Relaxed surfaces of In3AlN4 (Cm)

Miller indices refer to the conventional cell with roughly a = 12.7 Å, b = 3.5 Å, c = 6.0 Å, beta = 117.9°. A slab's termination, or an adsorbate's site, needn't be the most stable one. Unless it was free, the lattice is the bulk crystal's, which may come from another functional.

A (010) slab with O added as an adsorbate (5 Al, 15 In, 20 N and 1 O atoms), relaxed in r2SCAN with the first 24 atoms held:
41
Lattice="5.9522 0 0 0.066 11.1359 0 0 0 21.1835" pbc="T T F"
N 3.877 4.849 5.699
N 4.074 10.119 5.904
In 5.798 0.01 6.015
In 5.821 5.543 5.996
N 5.904 7.592 5.954
In 4.067 2.839 6.086
N 0.04 2.056 6.16
Al 4.323 8.384 6.328
In 2.993 5.509 7.541
N 2.8 2.031 7.614
Al 1.001 2.688 7.647
N 1.02 4.622 7.571
In 1.127 8.242 7.598
N 1.074 10.355 7.597
In 3.069 11.003 7.563
N 3.234 7.693 7.704
N 0.172 2.174 9.342
In 3.97 2.671 9.342
N 3.946 4.805 9.342
In 5.983 5.433 9.342
N 5.916 7.607 9.342
Al 4.114 8.277 9.342
N 4.075 10.21 9.342
In 0.097 11.106 9.342
Al 1 2.698 11.03
N 3.208 7.683 10.953
In 3.04 11.024 11.043
N 2.796 2.037 11.063
N 1.018 4.617 11.105
In 2.988 5.508 11.133
In 1.097 8.229 11.127
N 1.057 10.354 11.104
N 0.051 2.071 12.528
Al 4.213 8.255 12.45
In 4.064 2.822 12.601
N 4.172 10.132 12.634
In 5.828 5.511 12.703
N 5.861 7.554 12.729
In 5.942 0.026 12.777
N 3.87 4.831 12.972
O 3.336 9.349 13.566

A (010) slab with O added as an adsorbate (5 Al, 15 In, 20 N and 1 O atoms), relaxed in r2SCAN with the first 24 atoms held:
41
Lattice="5.9522 0 0 0.066 11.1359 0 0 0 21.1835" pbc="T T F"
N 3.877 4.849 5.699
N 4.074 10.119 5.904
In 5.798 0.01 6.015
In 5.821 5.543 5.996
N 5.904 7.592 5.954
In 4.067 2.839 6.086
N 0.04 2.056 6.16
Al 4.323 8.384 6.328
In 2.993 5.509 7.541
N 2.8 2.031 7.614
Al 1.001 2.688 7.647
N 1.02 4.622 7.571
In 1.127 8.242 7.598
N 1.074 10.355 7.597
In 3.069 11.003 7.563
N 3.234 7.693 7.704
N 0.172 2.174 9.342
In 3.97 2.671 9.342
N 3.946 4.805 9.342
In 5.983 5.433 9.342
N 5.916 7.607 9.342
Al 4.114 8.277 9.342
N 4.075 10.21 9.342
In 0.097 11.106 9.342
N 2.784 1.969 11.048
Al 1.035 2.744 10.956
N 1.078 4.63 11.011
N 3.231 7.717 10.984
In 3.036 5.541 11.141
In 1.101 8.203 11.129
N 1.046 10.361 11.135
In 3.073 10.931 11.133
Al 4.369 8.29 12.381
N 5.944 2.225 12.541
In 5.813 0.028 12.744
In 3.772 2.872 12.689
N 5.907 7.403 12.723
In 5.958 5.286 12.791
N 4.136 10.059 12.773
N 3.893 4.88 12.982
O 0.784 3.086 13.375

A (010) slab with O added as an adsorbate (5 Al, 15 In, 20 N and 1 O atoms), relaxed in r2SCAN with the first 24 atoms held:
41
Lattice="5.9522 0 0 0.066 11.1359 0 0 0 21.1835" pbc="T T F"
N 3.877 4.849 5.699
N 4.074 10.119 5.904
In 5.798 0.01 6.015
In 5.821 5.543 5.996
N 5.904 7.592 5.954
In 4.067 2.839 6.086
N 0.04 2.056 6.16
Al 4.323 8.384 6.328
In 2.993 5.509 7.541
N 2.8 2.031 7.614
Al 1.001 2.688 7.647
N 1.02 4.622 7.571
In 1.127 8.242 7.598
N 1.074 10.355 7.597
In 3.069 11.003 7.563
N 3.234 7.693 7.704
N 0.172 2.174 9.342
In 3.97 2.671 9.342
N 3.946 4.805 9.342
In 5.983 5.433 9.342
N 5.916 7.607 9.342
Al 4.114 8.277 9.342
N 4.075 10.21 9.342
In 0.097 11.106 9.342
N 3.015 7.539 10.724
Al 1.015 2.726 11.031
N 2.815 2.031 11.077
N 0.968 4.647 11.119
In 2.956 5.433 11.146
In 0.977 8.289 11.116
N 1.126 10.393 11.097
In 3.148 10.984 11.18
O 2.984 8.004 12.185
N 0.117 2.201 12.576
In 4.085 2.828 12.612
In 0.038 0.171 12.707
In 5.766 5.591 12.693
N 5.92 7.638 12.858
Al 4.448 8.635 12.877
N 3.849 4.839 12.994
N 4.224 10.408 12.974

A (010) slab with S added as an adsorbate (5 Al, 15 In, 20 N and 1 S atoms), relaxed in r2SCAN with the first 24 atoms held:
41
Lattice="5.9522 0 0 0.066 11.1359 0 0 0 21.1835" pbc="T T F"
N 3.877 4.849 5.699
N 4.074 10.119 5.904
In 5.798 0.01 6.015
In 5.821 5.543 5.996
N 5.904 7.592 5.954
In 4.067 2.839 6.086
N 0.04 2.056 6.16
Al 4.323 8.384 6.328
In 2.993 5.509 7.541
N 2.8 2.031 7.614
Al 1.001 2.688 7.647
N 1.02 4.622 7.571
In 1.127 8.242 7.598
N 1.074 10.355 7.597
In 3.069 11.003 7.563
N 3.234 7.693 7.704
N 0.172 2.174 9.342
In 3.97 2.671 9.342
N 3.946 4.805 9.342
In 5.983 5.433 9.342
N 5.916 7.607 9.342
Al 4.114 8.277 9.342
N 4.075 10.21 9.342
In 0.097 11.106 9.342
Al 1.02 2.738 10.948
N 2.793 1.99 11.043
N 1.073 4.627 11.033
N 3.237 7.718 10.981
In 3.048 5.536 11.143
In 1.113 8.205 11.118
N 1.057 10.359 11.119
In 3.072 10.959 11.123
Al 4.364 8.306 12.378
N 5.956 2.16 12.561
In 5.79 0.004 12.692
N 5.921 7.462 12.731
In 3.623 2.904 12.788
In 0.033 5.356 12.83
N 4.106 10.072 12.778
N 3.939 4.911 12.967
S 0.971 2.959 13.844

A (010) slab with S added as an adsorbate (5 Al, 15 In, 20 N and 1 S atoms), relaxed in r2SCAN with the first 24 atoms held:
41
Lattice="5.9522 0 0 0.066 11.1359 0 0 0 21.1835" pbc="T T F"
N 3.877 4.849 5.699
N 4.074 10.119 5.904
In 5.798 0.01 6.015
In 5.821 5.543 5.996
N 5.904 7.592 5.954
In 4.067 2.839 6.086
N 0.04 2.056 6.16
Al 4.323 8.384 6.328
In 2.993 5.509 7.541
N 2.8 2.031 7.614
Al 1.001 2.688 7.647
N 1.02 4.622 7.571
In 1.127 8.242 7.598
N 1.074 10.355 7.597
In 3.069 11.003 7.563
N 3.234 7.693 7.704
N 0.172 2.174 9.342
In 3.97 2.671 9.342
N 3.946 4.805 9.342
In 5.983 5.433 9.342
N 5.916 7.607 9.342
Al 4.114 8.277 9.342
N 4.075 10.21 9.342
In 0.097 11.106 9.342
Al 1.002 2.681 11.048
N 3.196 7.694 10.962
In 3.071 11.042 11.026
N 2.808 2.043 11.073
N 1.004 4.62 11.124
In 2.987 5.493 11.146
In 1.082 8.232 11.122
N 1.084 10.347 11.05
N 0.075 1.993 12.531
Al 4.165 8.319 12.451
In 4.117 2.784 12.613
In 5.802 5.551 12.703
N 5.807 7.606 12.737
N 4.176 10.198 12.697
In 0.237 11.071 12.844
N 3.878 4.797 12.97
S 2.92 9.709 13.911

A (010) slab (5 Al, 15 In and 20 N atoms), relaxed in r2SCAN with the first 24 atoms held:
40
Lattice="5.9522 0 0 0.066 11.1359 0 0 0 21.1835" pbc="T T F"
N 3.877 4.849 5.699
N 4.074 10.119 5.904
In 5.798 0.01 6.015
In 5.821 5.543 5.996
N 5.904 7.592 5.954
In 4.067 2.839 6.086
N 0.04 2.056 6.16
Al 4.323 8.384 6.328
In 2.993 5.509 7.541
N 2.8 2.031 7.614
Al 1.001 2.688 7.647
N 1.02 4.622 7.571
In 1.127 8.242 7.598
N 1.074 10.355 7.597
In 3.069 11.003 7.563
N 3.234 7.693 7.704
N 0.172 2.174 9.342
In 3.97 2.671 9.342
N 3.946 4.805 9.342
In 5.983 5.433 9.342
N 5.916 7.607 9.342
Al 4.114 8.277 9.342
N 4.075 10.21 9.342
In 0.097 11.106 9.342
Al 1.001 2.687 11.036
N 3.234 7.693 10.979
N 2.8 2.031 11.069
N 1.02 4.621 11.112
In 2.993 5.509 11.143
In 1.126 8.242 11.086
N 1.074 10.355 11.087
In 3.068 11.003 11.12
Al 4.322 8.384 12.355
N 0.04 2.057 12.523
In 4.067 2.838 12.597
In 5.797 0.011 12.668
In 5.82 5.542 12.687
N 5.903 7.591 12.728
N 4.074 10.119 12.779
N 3.876 4.849 12.985

A (010) slab (5 Al, 15 In and 20 N atoms), relaxed in HSE06+D4 with the first 24 atoms held:
40
Lattice="5.9522 0 0 0.066 11.1359 0 0 0 21.1835" pbc="T T F"
N 3.877 4.849 5.699
N 4.074 10.119 5.904
In 5.798 0.01 6.015
In 5.821 5.543 5.996
N 5.904 7.592 5.954
In 4.067 2.839 6.086
N 0.04 2.056 6.16
Al 4.323 8.384 6.328
In 2.993 5.509 7.541
N 2.8 2.031 7.614
Al 1.001 2.688 7.647
N 1.02 4.622 7.571
In 1.127 8.242 7.598
N 1.074 10.355 7.597
In 3.069 11.003 7.563
N 3.234 7.693 7.704
N 0.172 2.174 9.342
In 3.97 2.671 9.342
N 3.946 4.805 9.342
In 5.983 5.433 9.342
N 5.916 7.607 9.342
Al 4.114 8.277 9.342
N 4.075 10.21 9.342
In 0.097 11.106 9.342
Al 1.011 2.694 11.019
N 3.218 7.69 10.96
N 2.806 2.028 11.051
N 1.026 4.629 11.091
In 2.986 5.518 11.114
In 1.13 8.254 11.057
N 1.082 10.356 11.062
In 3.062 11.007 11.09
Al 4.325 8.393 12.312
N 0.04 2.052 12.491
In 4.085 2.844 12.543
In 5.795 0.017 12.61
In 5.812 5.558 12.627
N 5.901 7.594 12.676
N 4.085 10.129 12.727
N 3.892 4.842 12.923

A (010) slab with O added as an adsorbate (5 Al, 15 In, 20 N and 1 O atoms), relaxed in HSE06+D4 with the first 24 atoms held:
41
Lattice="5.9522 0 0 0.066 11.1359 0 0 0 21.1835" pbc="T T F"
N 3.877 4.849 5.699
N 4.074 10.119 5.904
In 5.798 0.01 6.015
In 5.821 5.543 5.996
N 5.904 7.592 5.954
In 4.067 2.839 6.086
N 0.04 2.056 6.16
Al 4.323 8.384 6.328
In 2.993 5.509 7.541
N 2.8 2.031 7.614
Al 1.001 2.688 7.647
N 1.02 4.622 7.571
In 1.127 8.242 7.598
N 1.074 10.355 7.597
In 3.069 11.003 7.563
N 3.234 7.693 7.704
N 0.172 2.174 9.342
In 3.97 2.671 9.342
N 3.946 4.805 9.342
In 5.983 5.433 9.342
N 5.916 7.607 9.342
Al 4.114 8.277 9.342
N 4.075 10.21 9.342
In 0.097 11.106 9.342
N 3.193 7.679 10.933
N 2.801 2.032 11.045
Al 1.008 2.702 11.011
In 3.035 11.029 11.015
N 1.023 4.622 11.086
In 2.98 5.516 11.105
In 1.101 8.24 11.094
N 1.069 10.354 11.077
Al 4.216 8.269 12.406
N 0.048 2.061 12.494
In 4.081 2.831 12.546
In 5.818 5.532 12.644
N 4.175 10.144 12.582
In 5.924 0.031 12.703
N 5.858 7.56 12.671
N 3.888 4.824 12.908
O 3.373 9.369 13.53
